Relaxed point defects in CdGa39N40 (I-4)

Each is one defect in a periodic cell, named by the atoms that it adds and removes. Nearby atoms may have rearranged, and its site needn't be the most stable one. Unless it was free, the lattice is the bulk crystal's, which may come from another functional.

One N vacancy (CdGa39N39), relaxed in r2SCAN:
79
Lattice="-10.0897 0 0 5.0449 5.0449 9.0177 0 20.1794 18.0354" pbc="T T T"
Ga -9.098 2.057 2.279
N -7.57 2.516 3.373
N -4.544 3.535 3.385
Ga -1.002 3.03 4.511
Ga -8.063 4.042 4.525
Ga -5.042 5.046 4.52
N 0.511 3.531 5.639
N -6.554 4.542 5.645
N -3.527 5.544 5.643
Ga -4.049 7.076 6.747
Ga -3.026 4.013 6.753
Ga 0.024 5.047 6.767
Ga -7.031 6.061 6.791
N -5.55 6.661 7.847
N -1.505 4.533 7.89
N 1.524 5.554 7.899
N -2.517 7.561 7.886
N -9.584 8.579 7.892
Ga -1.977 6.059 8.979
Ga 1.022 7.067 9.015
Ga -6.065 8.09 9.001
Ga -3.02 9.072 9.015
N -0.516 6.555 10.146
N -4.538 8.577 10.145
N -1.512 9.583 10.145
N 2.52 7.576 10.151
N -8.577 10.599 10.151
Ga -1.004 8.076 11.274
Ga 2.018 9.085 11.276
Ga -5.047 10.098 11.28
Ga -2.012 11.088 11.281
Ga -9.081 12.111 11.279
N 3.536 9.582 12.403
N -3.527 10.59 12.404
N -0.507 11.603 12.405
N -7.574 12.594 12.421
N -4.541 13.618 12.402
Ga 3.024 11.09 13.538
Ga -4.027 12.1 13.538
Ga -1.011 13.113 13.533
Ga -8.073 14.13 13.516
Ga -5.041 15.134 13.531
N 0.506 13.641 14.632
N -6.555 14.625 14.647
N 4.546 11.598 14.657
N -2.525 12.616 14.655
N -3.534 15.644 14.656
Ga 4.048 13.118 15.773
Ga -3.021 14.131 15.783
Ga -0.004 15.139 15.776
Ga -7.061 16.137 15.777
Ga -4.025 17.158 15.792
N -1.522 14.662 16.91
N 1.524 15.607 16.903
N -5.549 16.646 16.907
N -2.52 17.672 16.917
N -9.526 18.579 16.863
Ga -5.039 15.138 18.037
Ga -2.019 16.162 18.041
Ga 1.009 17.13 18.018
Ga -6.044 18.155 18.039
Ga -2.995 19.185 18.058
Cd -9.747 20.291 18.289
N -0.499 16.644 19.169
N 2.524 17.648 19.161
N -4.546 18.664 19.166
N -1.575 19.655 19.253
Ga -1.031 18.155 20.298
Ga 2.024 19.12 20.314
Ga -5.042 20.173 20.29
Ga -2.038 21.183 20.295
N 3.516 19.681 21.405
N -3.553 20.696 21.429
N -0.499 21.688 21.414
Ga 3.025 21.189 22.554
Ga -4.045 22.201 22.554
N 4.529 21.697 23.67
N -2.503 22.687 23.653
Ga 4.058 23.221 24.828
